Relaxed structures from a DFT study of an O vacancy near the interface of amorphous SiO2 on amorphous InGaZnO4

They can include metastable forms and reference structures, such as a clean host or a free molecule. Learned potentials proposed many of the starting structures, and made any amorphous part.

A periodic cell (Ga20In20O149Si35Zn20), relaxed in r2SCAN:
244
Lattice="11 0 0 0 11 0 0 0 26.3236" pbc="T T T"
O 6.875 4.545 0.034
Si 9.314 10.091 0.105
O 4.728 10.292 0.104
O 7.621 9.974 0.179
O 9.754 0.564 0.446
O 6.711 1.895 0.43
O 1.552 7.479 0.531
Zn 8.83 2.158 0.642
O 4.63 3.764 0.588
Zn 0.456 5.794 0.592
Ga 6.273 0.156 0.737
O 2.147 2.52 0.739
O 2.065 10.432 0.823
In 5.406 5.805 0.957
O 9.556 6.033 1.024
O 6.671 7.462 1.161
O 10.004 9.049 1.171
In 8.656 7.585 1.941
Ga 0.915 8.757 1.9
Zn 2.992 3.9 1.986
In 1.868 1.029 2.206
O 9.028 3.264 2.202
O 1.058 4.763 2.215
O 6.052 10.808 2.503
O 4.296 5.433 2.7
Zn 4.599 9.413 2.693
O 2.684 8.487 2.843
Ga 10.667 3.663 2.887
O 10.936 7.518 3.106
O 5.986 2.89 3.178
O 0.71 10.283 3.15
O 0.43 2.062 3.335
O 3.493 10.958 3.321
O 3.123 2.561 3.439
Zn 7.845 2.55 3.514
O 8.157 8.588 3.694
Ga 5.554 4.555 3.816
Zn 3.643 7.023 3.751
O 7.016 5.676 3.941
Zn 0.797 5.951 3.908
Zn 7.394 10.33 3.886
In 5.017 1.241 4.001
O 5.114 8.253 4.242
Ga 2.227 9.879 4.16
O 8.541 0.874 4.261
O 10.338 4.595 4.518
In 10.63 0.657 4.668
In 9.955 8.225 4.821
Zn 6.813 7.451 4.873
O 2.401 6.187 4.957
Ga 2.534 2.258 5.171
O 6.134 10.919 5.282
O 1.74 0.598 5.387
In 8.384 5.011 5.445
O 4.761 4.646 5.477
O 7.292 3.211 5.571
O 2.619 9.051 5.721
O 10.545 9.898 5.794
O 4.24 1.941 5.897
O 8.577 7.034 5.904
Zn 5.002 9.35 5.944
O 0.18 7.062 6.152
O 10.123 1.928 6.315
O 1.852 3.613 6.26
Zn 10.868 3.729 6.337
Ga 3.139 5.02 6.306
In 7.947 1.31 6.372
Ga 1.888 7.57 6.54
Ga 5.639 3.574 6.753
O 6.179 7.964 6.916
O 9.466 4.841 7.338
In 1.962 10.543 7.256
O 2.978 6.418 7.474
O 4.22 10.184 7.542
O 8.134 10.561 7.504
Ga 4.485 1.009 7.614
O 6.119 1.877 7.571
Ga 10.004 6.691 7.561
O 6.625 4.965 7.653
Zn 10.016 9.908 7.671
Ga 7.501 8.851 7.826
O 4.006 3.961 7.926
O 2.737 1.321 8.173
O 1.584 8.678 8.229
O 9.2 8.196 8.322
Zn 10.378 1.752 8.356
O 8.492 2.297 8.427
Zn 5.661 6.622 8.371
O 0.308 0.069 8.468
Ga 2.419 3.077 8.514
Ga 7.967 4.103 8.666
O 0.584 3.328 8.801
O 0.328 6.237 8.861
Ga 6.784 1.533 9.337
In 2.273 6.994 9.438
O 4.359 7.626 9.496
O 6.805 9.073 9.54
O 5.027 0.727 9.638
Ga 10.752 4.737 9.715
In 4.733 9.622 9.658
O 6.624 3.314 9.919
Zn 4.871 4.198 9.888
O 8.92 4.974 10.017
Zn 0.956 9.658 10.01
O 3.192 3.052 10.286
O 6.185 5.946 10.434
O 3.392 5.609 10.65
In 8.325 9.823 10.711
O 7.643 0.762 10.754
O 2.883 10.141 10.75
O 10.319 10.357 10.808
In 3.273 1.144 11.037
O 1.415 8.004 11.169
Ga 4.762 6.713 11.341
O 9.765 2.489 11.399
O 0.526 4.962 11.392
Ga 7.858 5.923 11.375
Zn 2.349 4.235 11.555
Ga 10.628 0.905 11.82
In 7.704 2.619 11.794
O 1.339 1.568 11.974
O 4.78 8.455 12.069
O 5.661 2.348 12.298
Zn 10.444 3.838 12.615
O 7.59 4.52 12.615
In 0.405 6.801 12.565
O 7.575 9.453 12.614
In 2.771 8.971 12.73
Zn 8.374 7.682 12.963
O 4.631 5.657 13.102
O 3.612 0.992 13.156
O 9.93 0.01 13.351
O 10.216 8.306 13.436
O 2.486 4.15 13.487
O 2.302 6.852 13.489
Ga 5.815 9.135 13.527
Si 5.14 1.45 13.561
O 5.984 0.052 13.705
Zn 7.946 0.12 13.655
O 10.211 5.476 13.692
O 1.289 9.947 13.758
Si 3.207 5.569 13.941
O 8.223 2.022 13.985
In 1.916 2.056 13.999
In 6.029 4.176 13.979
Si 10.727 9.74 14.037
O 10.856 2.639 14.094
O 6.845 7.785 14.365
O 4.132 9.164 14.53
O 5.176 2.479 14.786
Si 9.477 2.459 14.946
Si 9.769 5.379 15.26
O 9.099 3.928 15.537
O 6.379 5.375 15.538
O 3.479 5.586 15.526
O 8.736 6.565 15.627
Si 7.109 6.773 15.635
O 10.228 9.835 15.595
O 2.153 2.056 15.973
O 9.779 1.409 16.135
O 0.123 5.523 16.126
Si 4.064 9.673 16.088
O 5.378 10.582 16.314
O 2.749 10.531 16.449
O 7.891 10.709 16.517
Si 9.504 10.881 16.596
O 6.645 7.503 17.003
Si 2.5 1.006 17.118
O 4.477 3.716 17.091
Si 3.657 5.084 17.057
O 4.183 8.458 17.139
Si 6.519 0.152 17.279
O 6.354 1.756 17.428
Si 0.628 5.415 17.646
O 2.164 4.911 17.686
Si 5.277 7.512 17.868
O 3.815 1.391 18.004
Si 5.002 2.489 17.97
O 4.52 6.098 17.981
O 10.014 10.655 18.104
O 1.295 0.936 18.191
O 0.544 6.912 18.276
O 10.647 4.438 18.495
O 6.445 10.525 18.772
Si 10.949 0.639 18.995
O 10.075 1.977 19.273
O 5.747 8.057 19.333
O 5.363 3.035 19.46
O 2.564 8.025 19.611
Si 1.113 7.307 19.723
Si 10.363 3.479 19.766
Si 5.836 9.579 19.922
O 4.294 9.908 20.323
O 3.127 3.995 20.449
O 0.312 10.955 20.403
O 0.125 8.329 20.497
O 1.28 5.953 20.58
O 0.67 3.418 20.712
Si 4.705 3.814 20.694
O 9.129 4.03 20.688
O 5.292 5.316 20.89
Si 3.299 8.758 20.861
Si 1.762 4.516 21.11
Si 0.585 9.663 21.311
O 6.669 9.755 21.288
O 4.036 7.605 21.743
O 2.146 9.495 21.722
O 4.937 2.981 22.06
Si 5.018 6.37 22.085
Si 8.817 3.93 22.273
O 6.468 6.954 22.447
O 7.526 3.006 22.543
O 1.92 4.684 22.705
O 10.788 9.818 22.687
Si 6.715 10.345 22.811
O 6.044 0.814 22.92
O 8.889 8.025 22.862
Si 6.094 2.414 23.026
O 10.144 3.398 23.027
O 8.536 5.391 22.978
O 8.297 10.587 23.116
Si 7.854 6.852 23.226
O 4.377 5.534 23.347
Si 9.415 9.468 23.413
Si 2.923 5.039 23.907
O 6.052 9.348 23.875
O 5.774 2.892 24.545
Si 10.556 3.426 24.597
O 2.369 6.33 24.737
O 0.728 2.342 24.838
O 2.969 3.679 24.803
O 7.586 6.886 24.838
O 9.701 9.436 24.996
O 2.828 9.075 25.096
O 2.98 0.913 25.151
O 10.894 4.921 25.188
Si 2.237 2.361 25.446
O 9.124 3.162 25.357
In 8.703 5.256 25.679
Si 2.754 7.562 25.722
In 6.2 8.43 25.659
Si 3.135 10.464 25.921
Si 5.937 3.215 26.12
O 4.309 7.274 26.208

A periodic cell (Ga20In20O149Si35Zn20, charge +1, net moment 1 μB), relaxed in r2SCAN:
244
Lattice="11 0 0 0 11 0 0 0 26.3236" pbc="T T T"
O 6.885 4.559 0.022
Si 9.328 10.088 0.088
O 4.748 10.312 0.06
O 7.636 9.996 0.179
O 9.806 0.56 0.378
O 6.738 1.911 0.439
Zn 8.866 2.143 0.519
Zn 0.47 5.823 0.526
O 1.569 7.502 0.505
O 4.648 3.76 0.589
Ga 6.279 0.168 0.722
O 2.142 2.512 0.71
O 2.096 10.428 0.803
In 5.42 5.826 0.946
O 9.573 6.051 0.986
O 6.67 7.491 1.141
O 10.017 9.068 1.172
Zn 3.014 3.9 1.934
In 8.657 7.597 1.902
Ga 0.931 8.767 1.874
O 9.094 3.267 2.079
O 1.1 4.774 2.139
In 1.887 1.02 2.179
O 6.04 10.828 2.493
O 4.295 5.447 2.682
Zn 4.597 9.421 2.685
Ga 10.729 3.648 2.781
O 2.706 8.494 2.839
O 10.966 7.521 3.074
O 0.721 10.287 3.132
O 6.041 2.9 3.225
O 0.465 2.065 3.326
Zn 7.886 2.482 3.3
O 3.494 10.97 3.33
O 3.158 2.582 3.42
Zn 3.675 7.037 3.748
O 8.171 8.605 3.662
Ga 5.543 4.569 3.798
O 6.999 5.705 3.84
Zn 0.85 5.957 3.819
Zn 7.401 10.335 3.847
In 5.022 1.255 3.99
O 8.542 0.9 4.192
Ga 2.228 9.88 4.154
O 5.135 8.285 4.262
O 10.399 4.57 4.419
In 10.62 0.661 4.647
In 9.971 8.236 4.775
O 2.409 6.194 4.939
Zn 6.834 7.471 4.86
Ga 2.539 2.251 5.135
In 8.454 5.011 5.196
O 6.183 10.97 5.287
O 1.718 0.613 5.385
O 4.762 4.669 5.469
O 7.31 3.295 5.715
O 2.629 9.068 5.725
O 8.585 7 5.821
O 10.566 9.899 5.774
O 4.234 1.938 5.89
Zn 5.031 9.375 5.96
O 0.185 7.073 6.119
Zn 10.863 3.667 6.222
In 7.845 1.286 6.313
O 10.048 1.906 6.317
O 1.839 3.59 6.264
Ga 3.126 5.025 6.285
Ga 1.892 7.572 6.508
Ga 5.643 3.622 6.754
O 6.197 8.001 6.949
O 9.496 4.852 7.172
In 1.927 10.541 7.244
O 2.964 6.419 7.467
Ga 9.997 6.71 7.499
O 8.141 10.587 7.484
Ga 4.458 1.051 7.621
O 6.072 1.948 7.648
Zn 9.998 9.895 7.633
O 4.24 10.219 7.551
O 6.55 4.983 7.767
O 3.925 3.937 7.887
Ga 7.495 8.905 7.878
O 2.695 1.299 8.176
O 1.561 8.676 8.22
Zn 10.289 1.701 8.339
Ga 8.129 4.142 8.279
O 9.184 8.183 8.291
Ga 2.293 3.054 8.408
Zn 5.678 6.698 8.402
O 0.266 0.047 8.499
O 8.417 2.328 8.496
O 0.476 3.292 8.77
O 0.293 6.227 8.848
Ga 6.739 1.689 9.432
In 2.254 7.001 9.414
O 4.32 7.659 9.525
O 6.791 9.132 9.592
In 4.718 9.673 9.639
O 4.98 0.806 9.696
Ga 10.742 4.723 9.699
Zn 4.642 4.155 9.755
O 8.882 4.903 9.85
Zn 0.896 9.643 9.977
O 6.446 3.461 10.106
O 3.015 3.047 10.234
O 6.29 6.267 10.488
O 3.415 5.585 10.646
O 2.833 10.13 10.731
O 7.556 0.746 10.791
Ga 7.368 4.921 10.937
In 8.263 9.806 10.868
O 10.286 10.302 10.899
In 3.179 1.141 10.977
O 1.399 7.994 11.185
Ga 4.735 6.754 11.331
O 0.478 4.935 11.399
O 9.715 2.415 11.514
Zn 2.32 4.231 11.569
Ga 10.626 0.843 11.877
O 1.304 1.571 12.026
In 7.746 2.297 12.145
O 4.75 8.465 12.102
O 5.675 2.342 12.448
Zn 10.43 3.815 12.637
In 0.45 6.771 12.572
O 7.603 4.381 12.655
In 2.75 9.034 12.706
O 7.632 9.276 12.825
O 3.592 0.898 13.106
O 4.633 5.621 13.119
O 2.475 4.135 13.505
O 2.317 6.845 13.514
O 9.891 10.983 13.452
Si 5.079 1.348 13.616
O 10.363 8.305 13.585
Ga 5.762 9.066 13.564
O 10.124 5.515 13.658
O 6.004 10.991 13.69
O 1.337 10.075 13.803
Zn 8.523 7.899 13.872
In 1.924 1.999 14.028
In 5.894 4.054 13.976
Si 3.207 5.554 13.962
Si 10.804 9.795 14.131
Zn 7.933 10.974 14.077
O 8.211 1.933 14.226
O 10.851 2.663 14.158
O 6.655 7.702 14.558
O 4.092 9.154 14.55
O 5.039 2.35 14.862
Si 9.521 2.464 15.066
Si 9.759 5.383 15.243
O 3.505 5.561 15.547
O 8.657 6.573 15.533
O 9.121 3.948 15.604
O 6.404 5.159 15.564
Si 6.989 6.602 15.733
O 10.286 9.847 15.691
O 2.105 1.951 16.004
O 0.086 5.633 16.107
Si 4.078 9.621 16.117
O 9.863 1.432 16.257
O 5.402 10.54 16.291
O 7.917 10.741 16.418
O 2.765 10.448 16.534
Si 9.543 10.904 16.677
O 4.433 3.676 17.119
Si 3.606 5.039 17.084
O 4.276 8.39 17.13
Si 2.486 0.933 17.169
O 6.657 7.232 17.168
Si 6.527 0.129 17.261
O 6.34 1.722 17.441
O 2.091 4.859 17.64
Si 0.594 5.463 17.634
O 3.807 1.347 18.034
Si 4.984 2.456 17.995
Si 5.255 7.418 17.967
O 4.415 6.049 18.062
O 1.279 0.84 18.238
O 9.937 10.663 18.205
O 0.593 6.96 18.256
O 10.572 4.512 18.458
O 6.527 10.431 18.715
Si 10.921 0.655 19.063
O 10.083 2.027 19.244
O 5.741 8.02 19.394
O 5.371 3.015 19.469
O 2.611 8.096 19.58
Si 10.335 3.539 19.736
Si 1.171 7.359 19.703
Si 5.889 9.563 19.924
O 4.358 9.945 20.311
O 3.126 3.962 20.427
O 0.244 0.01 20.493
O 1.364 5.999 20.541
O 0.179 8.373 20.478
O 0.654 3.494 20.655
Si 4.704 3.809 20.697
O 9.097 4.067 20.656
Si 3.338 8.812 20.85
O 5.264 5.324 20.87
Si 1.781 4.544 21.081
Si 0.611 9.691 21.337
O 6.742 9.773 21.264
O 4.039 7.637 21.733
O 2.188 9.574 21.689
O 4.94 2.99 22.067
Si 5.012 6.388 22.066
Si 8.813 3.953 22.248
O 6.47 6.961 22.408
O 7.53 3.023 22.522
O 1.928 4.698 22.677
O 10.847 9.761 22.735
O 8.888 8.029 22.826
Si 6.772 10.362 22.794
O 6.084 0.822 22.895
Si 6.11 2.421 23.02
O 10.163 3.424 22.962
O 8.534 5.404 22.965
O 8.356 10.602 23.099
Si 7.848 6.865 23.203
O 4.377 5.553 23.329
Si 9.437 9.448 23.41
O 6.104 9.357 23.843
Si 2.924 5.052 23.889
O 5.794 2.882 24.544
Si 10.567 3.451 24.535
O 2.366 6.342 24.716
O 0.732 2.363 24.793
O 2.975 3.693 24.787
O 7.577 6.898 24.813
O 9.682 9.379 24.996
O 2.979 0.92 25.117
O 10.897 4.94 25.139
O 2.848 9.087 25.059
O 9.121 3.184 25.269
Si 2.236 2.368 25.415
In 8.708 5.271 25.645
In 6.205 8.45 25.637
Si 2.768 7.577 25.694
Si 3.15 10.475 25.886
Si 5.955 3.224 26.115
O 4.321 7.282 26.177

A periodic cell (Ga20In20O149Si35Zn20, charge +1, net moment 1 μB), relaxed in r2SCAN:
244
Lattice="11 0 0 0 11 0 0 0 26.3236" pbc="T T T"
O 6.878 4.568 0.019
Si 9.318 10.117 0.099
O 4.72 10.31 0.123
O 7.624 9.997 0.175
O 6.716 1.921 0.42
O 9.76 0.586 0.457
O 1.558 7.497 0.516
Zn 8.835 2.184 0.616
O 4.635 3.785 0.582
Zn 0.457 5.816 0.572
Ga 6.278 0.182 0.723
O 2.144 2.54 0.73
O 2.053 10.442 0.814
In 5.409 5.831 0.928
O 9.557 6.053 1.01
O 6.665 7.494 1.153
O 10.011 9.071 1.163
In 8.655 7.609 1.915
Ga 0.924 8.785 1.871
Zn 3.01 3.918 1.962
In 1.871 1.048 2.189
O 9.061 3.273 2.192
O 1.075 4.785 2.203
O 6.063 10.846 2.497
Zn 4.604 9.445 2.641
O 4.314 5.464 2.687
O 2.701 8.511 2.822
Ga 10.695 3.677 2.876
O 10.964 7.539 3.091
O 0.719 10.305 3.149
O 6.02 2.917 3.179
O 3.501 10.99 3.304
O 0.476 2.094 3.367
O 3.159 2.596 3.436
Zn 7.871 2.548 3.486
Zn 3.671 7.055 3.727
O 8.179 8.605 3.688
Ga 5.571 4.584 3.792
O 7.033 5.704 3.934
Zn 0.825 5.973 3.878
Zn 7.412 10.352 3.855
In 5.026 1.275 3.982
Ga 2.248 9.894 4.134
O 8.564 0.887 4.25
O 5.133 8.301 4.214
O 10.363 4.606 4.515
In 10.647 0.667 4.664
Zn 6.837 7.486 4.84
In 9.988 8.239 4.801
O 2.425 6.212 4.948
Ga 2.541 2.277 5.151
O 6.17 10.976 5.272
O 1.754 0.622 5.395
In 8.41 5.019 5.404
O 4.783 4.661 5.459
O 7.309 3.228 5.595
O 2.648 9.082 5.702
O 10.552 9.91 5.796
O 4.248 1.962 5.905
O 8.623 7.035 5.898
Zn 5.032 9.409 5.905
O 0.228 7.076 6.141
O 10.118 1.925 6.322
O 1.861 3.628 6.264
Zn 10.866 3.721 6.319
Ga 3.157 5.024 6.273
In 7.931 1.292 6.357
Ga 1.946 7.582 6.504
Ga 5.653 3.571 6.726
O 6.196 8.008 6.864
In 1.979 10.553 7.242
O 9.454 4.845 7.343
O 3.161 6.482 7.421
Ga 10.018 6.701 7.518
O 4.247 10.199 7.535
O 8.12 10.557 7.529
Ga 4.501 1.023 7.618
O 6.128 1.897 7.592
O 6.558 4.981 7.687
Zn 10.004 9.914 7.66
O 3.998 3.984 7.912
Ga 7.509 8.826 7.861
Zn 5.375 6.635 8.071
O 2.756 1.318 8.219
O 1.622 8.67 8.2
Zn 10.379 1.742 8.343
O 9.221 8.185 8.328
O 8.497 2.305 8.446
O 0.32 0.055 8.466
Ga 2.425 3.091 8.49
Ga 7.967 4.126 8.632
O 0.588 3.312 8.795
O 0.385 6.216 8.798
Ga 6.82 1.546 9.353
In 2.296 7.015 9.409
O 4.389 7.628 9.483
O 6.832 9.063 9.58
In 4.761 9.627 9.646
O 5.058 0.73 9.654
Ga 10.778 4.742 9.678
Zn 4.907 4.223 9.85
O 6.665 3.334 9.954
O 8.94 5.008 10.002
Zn 0.949 9.664 9.97
O 3.218 3.079 10.268
O 6.182 5.927 10.541
O 3.39 5.636 10.635
O 2.877 10.136 10.71
O 7.632 0.757 10.808
In 8.319 9.82 10.774
O 10.313 10.348 10.803
In 3.232 1.146 10.943
O 1.419 8.023 11.147
Ga 7.812 5.771 11.348
Ga 4.749 6.731 11.339
O 9.775 2.5 11.386
O 0.552 4.968 11.359
Zn 2.388 4.243 11.549
Ga 10.625 0.905 11.794
In 7.737 2.617 11.83
O 1.332 1.577 11.944
O 4.769 8.473 12.048
O 5.708 2.441 12.37
In 0.471 6.794 12.535
Zn 10.519 3.829 12.589
O 7.658 4.541 12.705
In 2.766 9.026 12.7
O 7.618 9.326 12.688
O 3.631 0.989 13.058
O 4.63 5.643 13.111
O 9.913 0.009 13.33
Si 5.136 1.435 13.539
O 2.467 4.165 13.484
O 2.33 6.879 13.483
Zn 8.46 7.735 13.477
O 10.31 8.316 13.452
Ga 5.782 9.124 13.513
O 6.003 0.04 13.606
O 10.215 5.508 13.633
Zn 7.949 0.105 13.699
O 1.311 10.043 13.744
Si 3.206 5.578 13.947
In 1.937 2.024 13.971
O 8.23 2.02 13.992
In 5.969 4.117 13.976
Si 10.762 9.787 14.038
O 10.87 2.648 14.079
O 6.679 7.723 14.421
O 4.108 9.202 14.501
O 5.116 2.406 14.808
Si 9.493 2.473 14.934
Si 9.764 5.394 15.201
O 8.668 6.591 15.432
O 9.113 3.951 15.507
O 3.474 5.601 15.53
O 6.374 5.259 15.568
O 10.227 9.858 15.583
Si 7.018 6.689 15.659
O 2.144 2.013 15.942
O 9.796 1.433 16.127
O 0.065 5.617 16.113
Si 4.072 9.676 16.074
O 5.387 10.594 16.262
O 2.75 10.502 16.47
O 7.889 10.74 16.466
Si 9.504 10.909 16.592
Si 2.494 0.99 17.113
O 4.43 3.715 17.09
Si 3.615 5.084 17.063
O 6.663 7.38 17.066
O 4.242 8.441 17.09
Si 6.512 0.168 17.25
O 6.339 1.768 17.415
O 2.106 4.915 17.647
Si 0.585 5.461 17.634
Si 5.268 7.485 17.896
O 3.809 1.382 17.993
Si 4.984 2.495 17.965
O 4.463 6.096 18.005
O 9.992 10.68 18.101
O 1.282 0.935 18.176
O 0.54 6.955 18.264
O 10.593 4.487 18.468
O 6.45 10.509 18.726
Si 10.934 0.667 18.992
O 10.068 2.014 19.239
O 5.737 8.063 19.341
O 5.354 3.049 19.447
O 2.567 8.066 19.59
Si 10.341 3.518 19.744
Si 1.117 7.346 19.712
Si 5.84 9.596 19.908
O 4.301 9.939 20.3
O 3.121 4.015 20.423
O 0.287 10.992 20.404
O 0.129 8.364 20.487
O 1.291 5.987 20.558
O 0.658 3.461 20.672
Si 4.698 3.837 20.68
O 9.113 4.057 20.675
Si 3.301 8.795 20.847
O 5.282 5.342 20.87
Si 1.76 4.544 21.087
Si 0.584 9.698 21.306
O 6.678 9.785 21.267
O 4.034 7.637 21.727
O 2.15 9.54 21.701
O 4.931 3.009 22.047
Si 5.013 6.396 22.067
Si 8.812 3.956 22.264
O 6.465 6.977 22.432
O 7.52 3.036 22.536
O 1.917 4.7 22.683
O 10.794 9.839 22.686
Si 6.718 10.375 22.794
O 6.043 0.841 22.9
O 8.886 8.052 22.854
Si 6.089 2.44 23.012
O 10.145 3.423 23.007
O 8.536 5.416 22.975
O 8.3 10.614 23.102
Si 7.85 6.879 23.213
O 4.371 5.558 23.328
Si 9.415 9.495 23.404
Si 2.918 5.059 23.887
O 6.052 9.381 23.86
O 5.767 2.91 24.534
Si 10.557 3.447 24.578
O 2.363 6.351 24.717
O 0.726 2.36 24.826
O 2.965 3.703 24.792
O 7.581 6.912 24.827
O 9.7 9.465 24.988
O 2.83 9.098 25.083
O 2.981 0.932 25.152
O 10.896 4.94 25.174
O 9.123 3.185 25.335
Si 2.235 2.383 25.433
In 6.204 8.455 25.64
In 8.706 5.281 25.654
Si 2.756 7.58 25.701
Si 3.131 10.481 25.914
Si 5.94 3.237 26.106
O 4.312 7.295 26.183

A periodic cell (Ga20In20O149Si35Zn20, charge +2), relaxed in r2SCAN:
244
Lattice="11 0 0 0 11 0 0 0 26.3236" pbc="T T T"
O 6.883 4.553 0.029
Si 9.326 10.09 0.088
O 4.731 10.301 0.087
O 7.633 9.989 0.19
O 9.805 0.556 0.41
O 6.733 1.907 0.451
Zn 8.864 2.139 0.489
Zn 0.457 5.825 0.517
O 1.565 7.495 0.509
O 4.646 3.754 0.6
Ga 6.272 0.161 0.722
O 2.13 2.507 0.714
O 2.076 10.412 0.808
In 5.412 5.821 0.934
O 9.557 6.048 0.982
O 6.646 7.497 1.145
O 10.018 9.062 1.166
Zn 3.011 3.893 1.924
In 8.637 7.606 1.869
Ga 0.929 8.774 1.857
O 9.105 3.256 2.063
O 1.096 4.772 2.138
In 1.871 1.015 2.174
O 6.03 10.831 2.5
O 4.294 5.448 2.683
Zn 4.583 9.425 2.671
Ga 10.729 3.645 2.777
O 2.711 8.496 2.84
O 10.976 7.525 3.07
O 0.712 10.287 3.136
Zn 7.883 2.46 3.245
O 6.048 2.893 3.257
O 3.479 10.973 3.336
O 0.477 2.075 3.352
O 3.162 2.587 3.423
O 8.163 8.605 3.643
Zn 3.674 7.037 3.745
Ga 5.529 4.563 3.798
O 6.986 5.696 3.842
Zn 0.852 5.958 3.799
Zn 7.395 10.335 3.842
In 5.009 1.25 3.994
O 8.53 0.906 4.19
Ga 2.219 9.874 4.151
O 5.129 8.291 4.271
O 10.386 4.57 4.415
In 10.608 0.661 4.644
Zn 6.83 7.474 4.837
In 9.962 8.231 4.753
O 2.4 6.195 4.939
Ga 2.519 2.244 5.124
In 8.446 5.011 5.185
O 6.184 10.972 5.293
O 1.698 0.609 5.397
O 4.748 4.662 5.471
O 2.608 9.068 5.728
O 7.309 3.314 5.765
O 8.569 7.003 5.805
O 10.518 9.9 5.76
O 4.21 1.923 5.891
Zn 5.032 9.375 5.965
O 0.169 7.082 6.114
Zn 10.849 3.666 6.211
In 7.83 1.291 6.309
O 10.032 1.907 6.316
O 1.825 3.583 6.265
Ga 3.111 5.021 6.283
Ga 1.879 7.565 6.497
Ga 5.63 3.631 6.764
O 6.192 8.013 6.972
O 9.487 4.861 7.164
In 1.919 10.538 7.247
O 2.939 6.413 7.468
Ga 9.985 6.717 7.491
O 8.126 10.605 7.507
Ga 4.442 1.048 7.615
Zn 9.984 9.901 7.622
O 4.232 10.215 7.554
O 6.05 1.952 7.652
O 6.527 4.995 7.781
O 3.905 3.935 7.883
Ga 7.488 8.92 7.891
O 2.684 1.291 8.193
O 1.541 8.679 8.222
Zn 10.269 1.702 8.335
Ga 8.114 4.145 8.254
O 9.175 8.189 8.283
Ga 2.273 3.05 8.396
Zn 5.673 6.708 8.414
O 0.25 0.049 8.495
O 8.4 2.335 8.495
O 0.46 3.295 8.765
O 0.275 6.231 8.843
Ga 6.719 1.7 9.43
In 2.236 7.009 9.409
O 4.305 7.666 9.521
O 6.793 9.137 9.612
In 4.708 9.671 9.646
O 4.968 0.794 9.702
Zn 4.617 4.16 9.75
Ga 10.72 4.727 9.689
O 8.86 4.905 9.834
Zn 0.87 9.643 9.974
O 6.413 3.464 10.098
O 2.993 3.051 10.226
O 6.268 6.267 10.484
O 3.393 5.593 10.633
O 2.81 10.128 10.723
O 7.54 0.768 10.789
Ga 7.345 4.914 10.92
In 8.235 9.841 10.892
O 10.253 10.311 10.886
In 3.152 1.141 10.957
O 1.377 7.995 11.18
Ga 4.717 6.75 11.336
O 0.458 4.944 11.387
O 9.701 2.423 11.504
Zn 2.299 4.236 11.559
Ga 10.604 0.85 11.879
O 1.285 1.565 12.012
O 4.733 8.471 12.09
In 7.739 2.304 12.155
O 5.668 2.349 12.44
Zn 10.417 3.821 12.633
O 7.59 4.39 12.639
In 0.446 6.769 12.578
In 2.737 9.043 12.706
O 7.614 9.27 12.818
O 3.579 0.9 13.078
O 4.619 5.622 13.099
O 9.85 10.982 13.434
O 2.456 4.143 13.489
O 2.314 6.853 13.501
O 10.338 8.311 13.549
Si 5.063 1.351 13.599
Ga 5.744 9.069 13.56
O 10.12 5.521 13.653
O 5.992 10.995 13.67
O 1.304 10.084 13.771
Zn 8.506 7.907 13.885
In 1.914 2.001 14.017
In 5.88 4.053 13.973
Si 3.196 5.556 13.953
O 10.837 2.656 14.138
Si 10.775 9.798 14.108
Zn 7.903 10.987 14.128
O 8.195 1.946 14.227
O 4.072 9.165 14.535
O 6.634 7.71 14.554
O 5.011 2.35 14.846
Si 9.514 2.47 15.062
Si 9.752 5.394 15.241
O 6.396 5.161 15.549
O 3.5 5.556 15.532
O 8.641 6.581 15.515
O 9.119 3.955 15.595
Si 6.971 6.607 15.729
O 10.258 9.843 15.668
O 2.093 1.958 15.989
O 0.074 5.651 16.104
Si 4.063 9.627 16.109
O 9.858 1.429 16.241
O 5.393 10.54 16.273
O 7.902 10.749 16.393
O 2.751 10.457 16.516
Si 9.532 10.903 16.667
O 4.427 3.679 17.108
Si 3.594 5.037 17.076
O 4.262 8.393 17.113
Si 2.471 0.941 17.159
O 6.64 7.232 17.162
Si 6.51 0.131 17.254
O 6.325 1.723 17.43
O 2.077 4.854 17.622
Si 0.583 5.467 17.633
O 3.792 1.352 18.022
Si 4.971 2.46 17.992
Si 5.237 7.422 17.962
O 4.397 6.053 18.05
O 1.258 0.846 18.219
O 9.922 10.664 18.192
O 0.592 6.961 18.258
O 10.559 4.514 18.449
O 6.518 10.428 18.702
Si 10.905 0.66 19.054
O 10.065 2.03 19.234
O 5.725 8.024 19.387
O 5.359 3.019 19.465
O 2.607 8.096 19.582
Si 10.321 3.542 19.73
Si 1.167 7.358 19.708
Si 5.878 9.566 19.919
O 4.348 9.953 20.305
O 3.115 3.957 20.424
O 0.234 0.011 20.48
O 1.359 5.997 20.545
O 0.173 8.373 20.48
O 0.642 3.492 20.645
Si 4.693 3.814 20.694
O 9.088 4.075 20.654
O 5.246 5.332 20.865
Si 3.33 8.82 20.851
Si 1.77 4.538 21.079
Si 0.602 9.696 21.331
O 6.731 9.774 21.26
O 4.034 7.649 21.739
O 2.179 9.583 21.687
O 4.936 3.001 22.067
Si 5 6.392 22.064
Si 8.807 3.957 22.246
O 6.461 6.959 22.411
O 7.527 3.026 22.526
O 1.918 4.683 22.678
O 10.835 9.772 22.728
O 8.879 8.032 22.834
Si 6.758 10.366 22.789
O 6.072 0.826 22.89
Si 6.104 2.424 23.016
O 10.162 3.43 22.954
O 8.528 5.404 22.979
O 8.341 10.604 23.101
Si 7.839 6.868 23.203
O 4.365 5.556 23.329
Si 9.428 9.456 23.406
O 6.086 9.367 23.845
Si 2.916 5.044 23.885
O 5.79 2.877 24.548
Si 10.562 3.45 24.525
O 2.352 6.33 24.72
O 0.723 2.359 24.796
O 2.969 3.689 24.793
O 7.565 6.901 24.817
O 9.68 9.396 24.994
O 2.969 0.912 25.132
O 10.887 4.936 25.142
O 2.839 9.079 25.063
O 9.111 3.182 25.253
Si 2.227 2.364 25.415
In 8.7 5.268 25.628
In 6.191 8.445 25.626
Si 2.759 7.566 25.689
Si 3.137 10.464 25.892
Si 5.951 3.219 26.116
O 4.313 7.274 26.172
